Relaxed structures: Pnnm NiSb2(110) on R-3m KNdTe2(0001)

5 cells of NiSb2(110) on 8 of KNdTe2(0001), with [1-10] along [1-100]; the film is strained by −2.3% and −4.5% in the plane and +2.7% along its normal. The learned potential PET-MAD placed the film on the substrate, for up to three pairs of terminations. DFT then relaxed up to 6 Å on each side of the interface, with the rest of the substrate held and the rest of the film rigid, and the same atoms of each slab alone.

The interface (24 K, 24 Nd, 30 Ni, 60 Sb and 48 Te atoms), relaxed in r2SCAN+rVV10:
186
Lattice="-6.8934 -3.9799 0 9.1912 -15.9197 0 0 0 50.4" pbc="T T F"
K 4.573 -15.936 6.79
K 2.275 -11.956 6.79
K -0.023 -7.976 6.79
K -2.321 -3.996 6.79
Te 2.274 -17.262 8.74
Te -0.024 -13.282 8.74
Te 4.618 -13.255 8.717
Te -2.321 -9.302 8.74
Te 2.321 -9.275 8.717
Te -4.619 -5.322 8.74
Te 0.023 -5.295 8.717
Te -2.275 -1.315 8.717
Nd 6.91 -14.588 10.549
Nd 4.612 -10.608 10.549
Nd 2.315 -6.628 10.549
Nd 0.017 -2.648 10.549
Nd 2.278 -14.606 10.553
Nd -0.019 -10.626 10.553
Nd -2.317 -6.646 10.553
Nd -4.615 -2.666 10.553
Te 4.596 -15.92 12.364
Te 2.298 -11.94 12.364
Te 6.893 -11.94 12.364
Te 0 -7.96 12.364
Te 4.596 -7.96 12.364
Te -2.298 -3.98 12.364
Te 2.298 -3.98 12.364
Te 0 0 12.364
K 2.298 -17.246 14.65
K 0 -13.266 14.65
K 4.596 -13.266 14.65
K -2.298 -9.287 14.65
K 2.298 -9.287 14.65
K -4.596 -5.307 14.65
K 0 -5.307 14.65
K -2.298 -1.327 14.65
Te 2.298 -14.593 16.936
Te 6.893 -14.593 16.936
Te 0 -10.613 16.936
Te 4.596 -10.613 16.936
Te -2.298 -6.633 16.936
Te 2.298 -6.633 16.936
Te -4.596 -2.653 16.936
Te 0 -2.653 16.936
Nd 4.596 -15.92 18.707
Nd 2.298 -11.94 18.707
Nd 6.893 -11.94 18.707
Nd 0 -7.96 18.707
Nd 4.596 -7.96 18.707
Nd -2.298 -3.98 18.707
Nd 2.298 -3.98 18.707
Nd 0 0 18.707
Te 2.298 -17.246 20.479
Te 0 -13.266 20.479
Te 4.596 -13.266 20.479
Te -2.298 -9.287 20.479
Te 2.298 -9.287 20.479
Te -4.596 -5.307 20.479
Te 0 -5.307 20.479
Te -2.298 -1.327 20.479
K 2.298 -14.593 22.765
K 6.893 -14.593 22.765
K 0 -10.613 22.765
K 4.596 -10.613 22.765
K -2.298 -6.633 22.765
K 2.298 -6.633 22.765
K -4.596 -2.653 22.765
K 0 -2.653 22.765
Te 4.596 -15.92 25.051
Te 2.298 -11.94 25.051
Te 6.893 -11.94 25.051
Te 0 -7.96 25.051
Te 4.596 -7.96 25.051
Te -2.298 -3.98 25.051
Te 2.298 -3.98 25.051
Te 0 0 25.051
Nd 2.295 -17.255 26.802
Nd -0.012 -13.286 26.813
Nd 4.615 -13.25 26.848
Nd -2.323 -9.291 26.818
Nd 2.324 -9.27 26.85
Nd -4.608 -5.303 26.805
Nd 0.026 -5.298 26.849
Nd -2.278 -1.317 26.846
Te 4.556 -18.591 28.588
Te 2.269 -14.627 28.589
Te 6.946 -14.562 28.583
Te -0.037 -10.637 28.588
Te 4.638 -10.587 28.611
Te -2.341 -6.64 28.59
Te 2.338 -6.611 28.618
Te 0.052 -2.624 28.589
K 4.665 -15.908 30.586
K 2.286 -11.977 30.59
K -0.053 -7.978 30.594
K -2.274 -3.923 30.586
Sb 1.918 -17.855 32.022
Sb 0.098 -14.686 31.993
Sb -1.738 -11.467 31.968
Sb -3.604 -8.258 31.98
Sb -5.451 -5.086 32.016
Sb 7.71 -16.626 32.794
Sb 5.871 -13.403 32.851
Sb 4.074 -10.208 32.934
Sb 2.256 -7.04 32.94
Sb 0.395 -3.892 32.884
Ni 2.888 -19.401 33.792
Ni 1.07 -16.213 33.784
Ni 5.503 -15.771 33.826
Ni -0.735 -13.007 33.757
Ni 3.671 -12.573 33.832
Ni -2.569 -9.814 33.752
Ni 1.846 -9.385 33.831
Ni -4.439 -6.646 33.776
Ni 0.008 -6.217 33.833
Ni -1.849 -3.032 33.828
Sb 5.001 -18.183 34.036
Sb 3.168 -14.984 34.06
Sb 1.346 -11.788 34.115
Sb -0.481 -8.618 34.128
Sb -2.329 -5.447 34.076
Sb 1.894 -17.853 35.476
Sb 0.068 -14.66 35.461
Sb -1.762 -11.473 35.452
Sb -3.604 -8.293 35.458
Sb -5.455 -5.117 35.472
Sb 6.42 -15.24 36.026
Sb 4.594 -12.049 36.03
Sb 2.763 -8.86 36.032
Sb 0.921 -5.679 36.032
Sb -0.93 -2.502 36.027
Sb 5.079 -18.137 37.032
Sb 3.243 -14.954 37.042
Sb -2.273 -5.399 37.049
Sb 1.406 -11.768 37.068
Sb -0.432 -8.583 37.074
Ni 2.799 -17.331 37.774
Ni 7.163 -16.934 37.776
Ni 0.961 -14.147 37.774
Ni 5.324 -13.75 37.776
Ni -0.878 -10.963 37.774
Ni 3.486 -10.566 37.776
Ni -2.716 -7.779 37.774
Ni 1.648 -7.382 37.776
Ni -4.554 -4.595 37.774
Ni -0.19 -4.198 37.776
Sb 2.345 -19.715 38.485
Sb 0.507 -16.531 38.485
Sb -1.331 -13.347 38.485
Sb -3.17 -10.163 38.485
Sb -5.008 -6.979 38.485
Sb 6.024 -15.47 39.507
Sb 4.186 -12.286 39.507
Sb 2.348 -9.102 39.507
Sb 0.509 -5.918 39.507
Sb -1.329 -2.734 39.507
Sb 3.658 -16.837 40.109
Sb 1.819 -13.653 40.109
Sb -0.019 -10.47 40.109
Sb -1.857 -7.286 40.109
Sb -3.695 -4.102 40.109
Sb 2.266 -19.761 41.419
Sb 0.428 -16.577 41.419
Sb -1.41 -13.393 41.419
Sb -3.248 -10.209 41.419
Sb -5.087 -7.025 41.419
Ni 4.388 -18.539 41.78
Ni 2.549 -15.355 41.78
Ni 6.829 -15.005 41.77
Ni 0.711 -12.171 41.78
Ni 4.991 -11.822 41.77
Ni -1.127 -8.987 41.78
Ni 3.153 -8.638 41.77
Ni -2.965 -5.803 41.78
Ni 1.315 -5.454 41.77
Ni -0.524 -2.27 41.77
Sb 6.438 -17.352 42.808
Sb 4.6 -14.168 42.808
Sb 2.762 -10.984 42.808
Sb 0.923 -7.8 42.808
Sb -0.915 -4.616 42.808
Sb 3.489 -16.936 43.55
Sb 1.651 -13.752 43.55
Sb -0.188 -10.568 43.55
Sb -2.026 -7.384 43.55
Sb -3.864 -4.2 43.55

The strained slab of Pnnm NiSb2(110) alone (30 Ni and 60 Sb atoms), relaxed in r2SCAN+rVV10:
90
Lattice="-6.8934 -3.9799 0 9.1912 -15.9197 0 0 0 25.6" pbc="T T F"
Sb 0.229 -14.659 7.087
Sb -1.605 -11.399 7.133
Sb -3.456 -8.193 7.133
Sb -5.364 -4.975 7.086
Sb 3.177 -17.114 7.349
Sb 4.09 -10.208 7.775
Sb 2.257 -7.031 7.817
Sb 0.422 -3.857 7.774
Sb 7.778 -16.643 7.978
Sb 5.885 -13.364 7.978
Ni 5.384 -15.839 8.699
Ni 2.919 -19.311 8.837
Ni 1.145 -16.238 8.837
Ni -0.76 -13.063 8.84
Ni 3.679 -12.483 8.828
Ni 1.839 -9.37 8.803
Ni -4.475 -6.629 8.839
Ni 0.023 -6.225 8.804
Ni -1.754 -3.074 8.828
Ni -2.617 -9.846 8.866
Sb 1.309 -11.767 9.104
Sb -0.509 -8.629 9.101
Sb -2.318 -5.485 9.103
Sb 3.129 -14.831 9.262
Sb -4.062 -2.377 9.262
Sb 1.784 -17.918 10.544
Sb 0.049 -14.712 10.513
Sb -1.825 -11.531 10.52
Sb -3.681 -8.317 10.52
Sb -5.498 -5.104 10.513
Sb 6.301 -15.31 11.013
Sb 4.554 -12.071 11.075
Sb 2.683 -8.905 11.06
Sb 0.847 -5.725 11.06
Sb -0.958 -2.522 11.075
Sb 1.34 -11.8 12.085
Sb -0.492 -8.619 12.082
Sb -2.331 -5.442 12.085
Sb 5.021 -18.17 12.183
Sb 3.184 -14.988 12.182
Ni 2.736 -17.368 12.821
Ni 7.099 -16.971 12.824
Ni 0.897 -14.184 12.821
Ni 5.261 -13.787 12.824
Ni -0.941 -11 12.821
Ni 3.423 -10.603 12.824
Ni -2.779 -7.816 12.821
Ni 1.585 -7.419 12.824
Ni -4.617 -4.633 12.821
Ni -0.253 -4.236 12.824
Sb 2.282 -19.753 13.533
Sb 0.444 -16.569 13.533
Sb -1.394 -13.385 13.533
Sb -3.233 -10.201 13.533
Sb -5.071 -7.017 13.533
Sb 5.961 -15.507 14.554
Sb 4.123 -12.323 14.554
Sb 2.284 -9.139 14.554
Sb 0.446 -5.955 14.554
Sb -1.392 -2.772 14.554
Sb 3.595 -16.875 15.156
Sb 1.756 -13.691 15.156
Sb -0.082 -10.507 15.156
Sb -1.92 -7.323 15.156
Sb -3.758 -4.139 15.156
Sb 9.097 -15.819 16.466
Sb 7.258 -12.635 16.466
Sb 5.42 -9.451 16.466
Sb 3.582 -6.267 16.466
Sb 1.744 -3.083 16.466
Ni 4.325 -18.576 16.828
Ni 2.486 -15.393 16.828
Ni 6.766 -15.043 16.817
Ni 0.648 -12.209 16.828
Ni 4.928 -11.859 16.817
Ni -1.19 -9.025 16.828
Ni 3.09 -8.675 16.817
Ni -3.028 -5.841 16.828
Ni 1.251 -5.491 16.817
Ni -0.587 -2.307 16.817
Sb 6.375 -17.39 17.855
Sb 4.537 -14.206 17.855
Sb 2.699 -11.022 17.855
Sb 0.86 -7.838 17.855
Sb -0.978 -4.654 17.855
Sb 3.426 -16.973 18.597
Sb 1.588 -13.789 18.597
Sb -0.251 -10.605 18.597
Sb -2.089 -7.421 18.597
Sb -3.927 -4.237 18.597

The interface (24 K, 24 Nd, 30 Ni, 60 Sb and 48 Te atoms), relaxed in r2SCAN+rVV10:
186
Lattice="-6.8934 -3.9799 0 9.1912 -15.9197 0 0 0 50.4" pbc="T T F"
K 4.573 -15.936 6.682
K 2.275 -11.956 6.682
K -0.023 -7.976 6.682
K -2.321 -3.996 6.682
Te 2.274 -17.262 8.633
Te -0.024 -13.282 8.633
Te 4.618 -13.255 8.609
Te -2.321 -9.302 8.633
Te 2.321 -9.275 8.609
Te -4.619 -5.322 8.633
Te 0.023 -5.295 8.609
Te -2.275 -1.315 8.609
Nd 2.278 -14.606 10.446
Nd 6.91 -14.588 10.441
Nd -0.019 -10.626 10.446
Nd 4.612 -10.608 10.441
Nd -2.317 -6.646 10.446
Nd 2.315 -6.628 10.441
Nd -4.615 -2.666 10.446
Nd 0.017 -2.648 10.441
Te 4.596 -15.92 12.256
Te 2.298 -11.94 12.256
Te 6.893 -11.94 12.256
Te 0 -7.96 12.256
Te 4.596 -7.96 12.256
Te -2.298 -3.98 12.256
Te 2.298 -3.98 12.256
Te 0 0 12.256
K 2.298 -17.246 14.542
K 0 -13.266 14.542
K 4.596 -13.266 14.542
K -2.298 -9.287 14.542
K 2.298 -9.287 14.542
K -4.596 -5.307 14.542
K 0 -5.307 14.542
K -2.298 -1.327 14.542
Te 2.298 -14.593 16.828
Te 6.893 -14.593 16.828
Te 0 -10.613 16.828
Te 4.596 -10.613 16.828
Te -2.298 -6.633 16.828
Te 2.298 -6.633 16.828
Te -4.596 -2.653 16.828
Te 0 -2.653 16.828
Nd 4.596 -15.92 18.6
Nd 2.298 -11.94 18.6
Nd 6.893 -11.94 18.6
Nd 0 -7.96 18.6
Nd 4.596 -7.96 18.6
Nd -2.298 -3.98 18.6
Nd 2.298 -3.98 18.6
Nd 0 0 18.6
Te 2.298 -17.246 20.372
Te 0 -13.266 20.372
Te 4.596 -13.266 20.372
Te -2.298 -9.287 20.372
Te 2.298 -9.287 20.372
Te -4.596 -5.307 20.372
Te 0 -5.307 20.372
Te -2.298 -1.327 20.372
K 2.298 -14.593 22.657
K 6.893 -14.593 22.657
K 0 -10.613 22.657
K 4.596 -10.613 22.657
K -2.298 -6.633 22.657
K 2.298 -6.633 22.657
K -4.596 -2.653 22.657
K 0 -2.653 22.657
Te 4.596 -15.92 24.943
Te 2.298 -11.94 24.943
Te 6.893 -11.94 24.943
Te 0 -7.96 24.943
Te 4.596 -7.96 24.943
Te -2.298 -3.98 24.943
Te 2.298 -3.98 24.943
Te 0 0 24.943
Nd 2.282 -17.255 26.709
Nd -0.016 -13.276 26.721
Nd 4.614 -13.256 26.749
Nd -2.318 -9.292 26.726
Nd -4.608 -5.312 26.708
Nd 0.021 -5.294 26.749
Nd -2.277 -1.314 26.739
Nd 2.313 -9.274 26.753
Te 2.276 -14.624 28.441
Te -4.626 -2.67 28.444
Te 6.936 -14.577 28.507
Te -0.035 -10.626 28.463
Te 4.625 -10.594 28.51
Te -2.332 -6.624 28.457
Te 2.323 -6.615 28.515
Te 0.043 -2.621 28.488
K 4.595 -15.953 30.489
K 2.258 -12.005 30.481
K -0.085 -7.959 30.524
K -2.289 -3.889 30.502
Sb 1.727 -16.882 32.527
Sb -0.453 -13.124 32.524
Sb -1.945 -10.557 32.517
Sb -5.973 -3.553 32.513
Sb -3.401 -6.764 32.555
Sb 2.323 -7.724 33.145
Sb 0.593 -4.439 33.099
Sb -1.411 -1.289 33.106
Sb 5.967 -14.059 33.18
Sb 4.128 -10.858 33.201
Sb 2.817 -13.759 33.984
Sb 4.647 -16.937 34.1
Sb 0.995 -10.577 34.052
Sb -0.911 -7.383 34.097
Sb -2.734 -4.262 34.099
Ni 2.371 -16.127 34.919
Ni 0.538 -12.945 34.912
Ni 4.908 -12.551 34.948
Ni -1.294 -9.784 34.899
Ni 1.22 -6.149 34.881
Ni -4.997 -3.396 34.905
Ni -0.593 -3.023 34.863
Ni 6.723 -15.759 34.956
Ni 3.043 -9.369 34.976
Ni -3.123 -6.579 35.058
Sb 1.909 -18.519 35.422
Sb 0.088 -15.326 35.444
Sb -1.758 -12.154 35.442
Sb -3.581 -8.974 35.449
Sb -5.433 -5.781 35.444
Sb 5.59 -14.272 36.64
Sb 3.758 -11.103 36.645
Sb 1.903 -7.882 36.631
Sb 0.106 -4.703 36.628
Sb -1.745 -1.564 36.623
Sb 3.219 -15.633 37.209
Sb 1.388 -12.463 37.206
Sb -0.454 -9.283 37.212
Sb -4.139 -2.903 37.213
Sb -2.248 -6.064 37.264
Sb 1.855 -18.561 38.362
Sb 0.017 -15.377 38.362
Sb -1.821 -12.193 38.362
Sb -3.659 -9.009 38.362
Sb -5.498 -5.825 38.362
Ni 3.931 -17.352 38.962
Ni 2.093 -14.168 38.962
Ni 6.439 -13.791 38.988
Ni 0.254 -10.985 38.962
Ni 4.601 -10.607 38.988
Ni -1.584 -7.801 38.962
Ni 2.762 -7.423 38.988
Ni -3.422 -4.617 38.962
Ni 0.924 -4.239 38.988
Ni -0.914 -1.055 38.988
Sb 5.994 -16.168 39.734
Sb 4.156 -12.984 39.734
Sb 2.318 -9.8 39.734
Sb 0.479 -6.616 39.734
Sb -1.359 -3.432 39.734
Sb 2.781 -15.897 40.695
Sb 0.943 -12.713 40.695
Sb -0.895 -9.53 40.695
Sb -2.734 -6.346 40.695
Sb -4.572 -3.162 40.695
Sb 7.305 -13.292 41.328
Sb 5.466 -10.108 41.328
Sb 3.628 -6.925 41.328
Sb 1.79 -3.741 41.328
Sb -0.048 -0.557 41.328
Sb 5.919 -16.211 42.657
Sb 4.081 -13.027 42.657
Sb 2.243 -9.843 42.657
Sb 0.405 -6.66 42.657
Sb -1.434 -3.476 42.657
Ni 8.049 -14.984 42.895
Ni 6.211 -11.8 42.895
Ni 4.373 -8.616 42.895
Ni 2.534 -5.432 42.895
Ni 0.696 -2.248 42.895
Ni 3.562 -15.45 42.973
Ni 1.724 -12.267 42.973
Ni -0.114 -9.083 42.973
Ni -1.952 -5.899 42.973
Ni -3.791 -2.715 42.973
Sb 3.156 -17.809 43.724
Sb 1.318 -14.625 43.724
Sb -0.52 -11.441 43.724
Sb -2.359 -8.257 43.724
Sb -4.197 -5.073 43.724

The strained slab of Pnnm NiSb2(110) alone (30 Ni and 60 Sb atoms), relaxed in r2SCAN+rVV10:
90
Lattice="-6.8934 -3.9799 0 9.1912 -15.9197 0 0 0 25.6" pbc="T T F"
Sb -2.754 -6.35 7.103
Sb 1.737 -16.858 7.3
Sb -0.416 -13.128 7.3
Sb -1.904 -10.56 7.266
Sb -5.973 -3.51 7.267
Sb 5.936 -14.073 7.899
Sb 4.095 -10.887 7.899
Sb 2.319 -7.726 7.892
Sb -1.407 -1.271 7.89
Sb 1.411 -3.946 8.248
Sb 4.653 -16.899 8.798
Sb 2.815 -13.749 8.771
Sb 1.006 -10.585 8.798
Sb -0.848 -7.353 8.927
Sb -2.669 -4.2 8.93
Ni -1.271 -9.759 9.63
Ni -4.963 -3.363 9.631
Ni 2.371 -16.124 9.684
Ni 6.712 -15.729 9.72
Ni 0.536 -12.947 9.685
Ni 4.896 -12.549 9.702
Ni 3.049 -9.386 9.721
Ni -3.271 -6.65 9.69
Ni 1.235 -6.169 9.672
Ni -0.601 -2.988 9.672
Sb 1.913 -18.505 10.176
Sb 0.079 -15.329 10.206
Sb -1.755 -12.153 10.176
Sb -3.545 -9.077 10.272
Sb -5.51 -5.673 10.273
Sb 5.562 -14.268 11.407
Sb 3.74 -11.113 11.407
Sb 1.909 -7.924 11.4
Sb 0.039 -4.74 11.391
Sb -1.783 -1.528 11.4
Sb 3.195 -15.638 11.977
Sb 1.366 -12.471 11.977
Sb -0.468 -9.289 11.983
Sb -2.336 -6.108 11.966
Sb -4.157 -2.898 11.983
Sb 1.817 -18.575 13.129
Sb -0.021 -15.391 13.129
Sb -1.859 -12.207 13.129
Sb -3.698 -9.024 13.129
Sb -5.536 -5.84 13.129
Ni 3.893 -17.367 13.728
Ni 2.054 -14.183 13.728
Ni 0.216 -10.999 13.728
Ni -1.622 -7.815 13.728
Ni -3.46 -4.631 13.728
Ni 6.401 -13.806 13.755
Ni 4.562 -10.622 13.755
Ni 2.724 -7.438 13.755
Ni 0.886 -4.254 13.755
Ni -0.952 -1.07 13.755
Sb 5.956 -16.183 14.501
Sb 4.118 -12.999 14.501
Sb 2.28 -9.815 14.501
Sb 0.441 -6.631 14.501
Sb -1.397 -3.447 14.501
Sb 2.743 -15.912 15.462
Sb 0.905 -12.728 15.462
Sb -0.934 -9.544 15.462
Sb -2.772 -6.36 15.462
Sb -4.61 -3.176 15.462
Sb 7.266 -13.307 16.094
Sb 5.428 -10.123 16.094
Sb 3.59 -6.939 16.094
Sb 1.752 -3.755 16.094
Sb -0.087 -0.571 16.094
Sb 5.881 -16.226 17.423
Sb 4.043 -13.042 17.423
Sb 2.205 -9.858 17.423
Sb 0.366 -6.674 17.423
Sb -1.472 -3.49 17.423
Ni 3.524 -15.465 17.739
Ni 8.011 -14.998 17.662
Ni 1.686 -12.281 17.739
Ni 6.173 -11.815 17.662
Ni -0.152 -9.097 17.739
Ni 4.335 -8.631 17.662
Ni -1.99 -5.913 17.739
Ni 2.496 -5.447 17.662
Ni -3.829 -2.729 17.739
Ni 0.658 -2.263 17.662
Sb 3.118 -17.823 18.49
Sb 1.28 -14.64 18.49
Sb -0.559 -11.456 18.49
Sb -2.397 -8.272 18.49
Sb -4.235 -5.088 18.49

The interface (24 K, 24 Nd, 30 Ni, 60 Sb and 48 Te atoms), relaxed in r2SCAN+rVV10:
186
Lattice="-6.8934 -3.9799 0 9.1912 -15.9197 0 0 0 50.4" pbc="T T F"
K 4.573 -15.936 6.766
K 2.275 -11.956 6.766
K -0.023 -7.976 6.766
K -2.321 -3.996 6.766
Te 2.274 -17.262 8.717
Te -0.024 -13.282 8.717
Te 4.618 -13.255 8.693
Te -2.321 -9.302 8.717
Te 2.321 -9.275 8.693
Te -4.619 -5.322 8.717
Te 0.023 -5.295 8.693
Te -2.275 -1.315 8.693
Nd 2.278 -14.606 10.53
Nd 6.91 -14.588 10.525
Nd -0.019 -10.626 10.53
Nd 4.612 -10.608 10.525
Nd -2.317 -6.646 10.53
Nd 2.315 -6.628 10.525
Nd -4.615 -2.666 10.53
Nd 0.017 -2.648 10.525
Te 4.596 -15.92 12.341
Te 2.298 -11.94 12.341
Te 6.893 -11.94 12.341
Te 0 -7.96 12.341
Te 4.596 -7.96 12.341
Te -2.298 -3.98 12.341
Te 2.298 -3.98 12.341
Te 0 0 12.341
K 2.298 -17.246 14.627
K 0 -13.266 14.627
K 4.596 -13.266 14.627
K -2.298 -9.287 14.627
K 2.298 -9.287 14.627
K -4.596 -5.307 14.627
K 0 -5.307 14.627
K -2.298 -1.327 14.627
Te 2.298 -14.593 16.913
Te 6.893 -14.593 16.913
Te 0 -10.613 16.913
Te 4.596 -10.613 16.913
Te -2.298 -6.633 16.913
Te 2.298 -6.633 16.913
Te -4.596 -2.653 16.913
Te 0 -2.653 16.913
Nd 4.596 -15.92 18.684
Nd 2.298 -11.94 18.684
Nd 6.893 -11.94 18.684
Nd 0 -7.96 18.684
Nd 4.596 -7.96 18.684
Nd -2.298 -3.98 18.684
Nd 2.298 -3.98 18.684
Nd 0 0 18.684
Te 2.298 -17.246 20.456
Te 0 -13.266 20.456
Te 4.596 -13.266 20.456
Te -2.298 -9.287 20.456
Te 2.298 -9.287 20.456
Te -4.596 -5.307 20.456
Te 0 -5.307 20.456
Te -2.298 -1.327 20.456
K 2.298 -14.593 22.742
K 6.893 -14.593 22.742
K 0 -10.613 22.742
K 4.596 -10.613 22.742
K -2.298 -6.633 22.742
K 2.298 -6.633 22.742
K -4.596 -2.653 22.742
K 0 -2.653 22.742
Te 4.596 -15.92 25.028
Te 2.298 -11.94 25.028
Te 6.893 -11.94 25.028
Te 0 -7.96 25.028
Te 4.596 -7.96 25.028
Te -2.298 -3.98 25.028
Te 2.298 -3.98 25.028
Te 0 0 25.028
Nd 2.307 -17.239 26.796
Nd -0.025 -13.26 26.787
Nd 4.588 -13.239 26.831
Nd -2.326 -9.307 26.778
Nd 2.297 -9.272 26.825
Nd -4.597 -5.327 26.79
Nd 0.016 -5.32 26.825
Nd -2.281 -1.341 26.833
Te 2.233 -14.565 28.525
Te -0.063 -10.613 28.506
Te -2.321 -6.701 28.505
Te -4.609 -2.709 28.532
Te 4.644 -10.602 28.628
Te 2.322 -6.617 28.601
Te 0.04 -2.609 28.646
Te 6.968 -14.556 28.706
K 4.455 -15.966 30.408
K 2.161 -11.799 30.549
K -2.259 -4.183 30.515
K -0.018 -8.004 30.593
Sb 7.391 -14.429 32.14
Sb 0.064 -1.655 32.243
Sb 5.613 -11.237 32.275
Sb 1.951 -4.815 32.345
Sb 3.807 -8.021 32.357
Ni 2.734 -19.18 33.038
Ni 0.962 -16.096 33.046
Ni -0.841 -12.882 33.093
Ni -2.696 -9.63 33.104
Ni -4.589 -6.407 33.084
Ni 3.661 -12.426 33.236
Ni 1.808 -9.194 33.21
Ni -0.068 -5.946 33.213
Ni -1.93 -2.744 33.244
Ni 5.467 -15.551 33.256
Sb 1.518 -13.672 33.44
Sb -0.33 -10.438 33.371
Sb -2.216 -7.176 33.38
Sb 3.324 -16.79 33.52
Sb -4.081 -3.978 33.463
Sb 4.649 -13.926 34.845
Sb 2.802 -10.756 34.776
Sb 0.941 -7.531 34.758
Sb -0.915 -4.314 34.789
Sb 6.462 -17.06 34.855
Sb 8.867 -15.691 35.355
Sb 7.035 -12.523 35.355
Sb 5.18 -9.345 35.355
Sb 3.338 -6.154 35.354
Sb 1.498 -2.963 35.354
Sb -0.381 -10.427 36.336
Sb -2.223 -7.24 36.34
Sb 3.288 -16.798 36.42
Sb 1.453 -13.617 36.371
Sb -4.068 -4.056 36.384
Ni 1.222 -17.991 37.114
Ni 5.569 -17.602 37.141
Ni -0.611 -14.812 37.105
Ni 3.73 -14.418 37.136
Ni -2.448 -11.622 37.101
Ni 1.894 -11.236 37.105
Ni -4.291 -8.432 37.101
Ni 0.056 -8.049 37.096
Ni -6.133 -5.249 37.107
Ni -1.785 -4.864 37.111
Sb 6.034 -15.21 37.718
Sb 4.196 -12.026 37.718
Sb 2.358 -8.842 37.718
Sb 0.52 -5.658 37.718
Sb -1.318 -2.474 37.718
Sb 2.372 -19.45 38.851
Sb 0.534 -16.266 38.851
Sb -1.305 -13.082 38.851
Sb -3.143 -9.898 38.851
Sb -4.981 -6.715 38.851
Sb 4.732 -18.086 39.49
Sb 2.894 -14.902 39.49
Sb 1.055 -11.719 39.49
Sb -0.783 -8.535 39.49
Sb -2.621 -5.351 39.49
Sb 6.153 -15.141 40.611
Sb 4.315 -11.957 40.611
Sb 2.477 -8.773 40.611
Sb 0.639 -5.589 40.611
Sb -1.2 -2.405 40.611
Ni 8.449 -15.938 41.132
Ni 6.611 -12.754 41.132
Ni 4.772 -9.57 41.132
Ni 2.934 -6.386 41.132
Ni 1.096 -3.202 41.132
Ni 4.076 -16.343 41.187
Ni 2.238 -13.159 41.187
Ni 0.4 -9.975 41.187
Ni -1.439 -6.792 41.187
Ni -3.277 -3.607 41.187
Sb 1.955 -17.564 42.062
Sb 0.117 -14.38 42.062
Sb -1.721 -11.196 42.062
Sb -3.56 -8.012 42.062
Sb -5.398 -4.828 42.062
Sb 5.304 -17.758 42.959
Sb 3.466 -14.574 42.959
Sb 1.628 -11.39 42.959
Sb -0.211 -8.206 42.959
Sb -2.049 -5.022 42.959
Sb 7.858 -16.287 43.561
Sb 6.02 -13.103 43.561
Sb 4.182 -9.919 43.561
Sb 2.344 -6.735 43.561
Sb 0.505 -3.551 43.561

The strained slab of Pnnm NiSb2(110) alone (30 Ni and 60 Sb atoms), relaxed in r2SCAN+rVV10:
90
Lattice="-6.8934 -3.9799 0 9.1912 -15.9197 0 0 0 25.6" pbc="T T F"
Sb 7.523 -14.351 7.257
Sb 5.684 -11.167 7.257
Sb 3.846 -7.983 7.256
Sb 2.008 -4.799 7.256
Sb 0.17 -1.615 7.257
Ni 2.866 -19.162 7.991
Ni 1.028 -15.978 7.991
Ni 5.505 -15.516 8.04
Ni -0.81 -12.794 7.991
Ni 3.667 -12.332 8.04
Ni -2.649 -9.61 7.991
Ni 1.828 -9.148 8.04
Ni -4.487 -6.426 7.991
Ni -0.01 -5.964 8.04
Ni -1.848 -2.78 8.04
Sb 3.386 -16.739 8.225
Sb 1.548 -13.555 8.225
Sb -0.29 -10.371 8.225
Sb -2.128 -7.187 8.225
Sb -3.967 -4.004 8.225
Sb 6.515 -17.055 9.619
Sb 4.677 -13.871 9.618
Sb 2.838 -10.687 9.619
Sb 1 -7.503 9.619
Sb -0.838 -4.319 9.619
Sb 8.897 -15.68 10.219
Sb 7.059 -12.496 10.219
Sb 5.221 -9.312 10.219
Sb 3.383 -6.128 10.219
Sb 1.545 -2.944 10.219
Sb 3.343 -16.764 11.169
Sb 1.505 -13.579 11.169
Sb -0.333 -10.396 11.169
Sb -2.172 -7.212 11.169
Sb -4.01 -4.028 11.169
Ni 5.622 -17.57 11.942
Ni 3.784 -14.386 11.942
Ni 1.946 -11.202 11.942
Ni 0.108 -8.018 11.942
Ni -1.731 -4.834 11.942
Ni 1.283 -17.954 11.951
Ni -0.555 -14.77 11.951
Ni -2.394 -11.586 11.951
Ni -4.232 -8.402 11.951
Ni -6.07 -5.218 11.951
Sb 6.09 -15.177 12.556
Sb 4.252 -11.993 12.556
Sb 2.414 -8.809 12.556
Sb 0.575 -5.625 12.556
Sb -1.263 -2.441 12.556
Sb 2.428 -19.417 13.688
Sb 0.589 -16.233 13.688
Sb -1.249 -13.049 13.688
Sb -3.087 -9.865 13.688
Sb -4.926 -6.681 13.688
Sb 4.787 -18.053 14.327
Sb 2.949 -14.869 14.327
Sb 1.111 -11.685 14.327
Sb -0.727 -8.501 14.327
Sb -2.566 -5.317 14.327
Sb 6.209 -15.107 15.448
Sb 4.371 -11.923 15.448
Sb 2.533 -8.739 15.448
Sb 0.694 -5.556 15.448
Sb -1.144 -2.372 15.448
Ni 4.132 -16.31 16.024
Ni 8.505 -15.904 15.97
Ni 2.293 -13.126 16.024
Ni 6.666 -12.72 15.97
Ni 0.455 -9.942 16.024
Ni 4.828 -9.536 15.97
Ni -1.383 -6.758 16.024
Ni 2.99 -6.352 15.97
Ni -3.221 -3.574 16.024
Ni 1.151 -3.168 15.97
Sb 2.011 -17.531 16.899
Sb 0.172 -14.347 16.899
Sb -1.666 -11.163 16.899
Sb -3.504 -7.979 16.899
Sb -5.342 -4.795 16.899
Sb 5.36 -17.724 17.797
Sb 3.521 -14.54 17.797
Sb 1.683 -11.357 17.797
Sb -0.155 -8.173 17.797
Sb -1.993 -4.989 17.797
Sb 7.914 -16.253 18.399
Sb 6.076 -13.069 18.399
Sb 4.237 -9.885 18.399
Sb 2.399 -6.701 18.399
Sb 0.561 -3.517 18.399
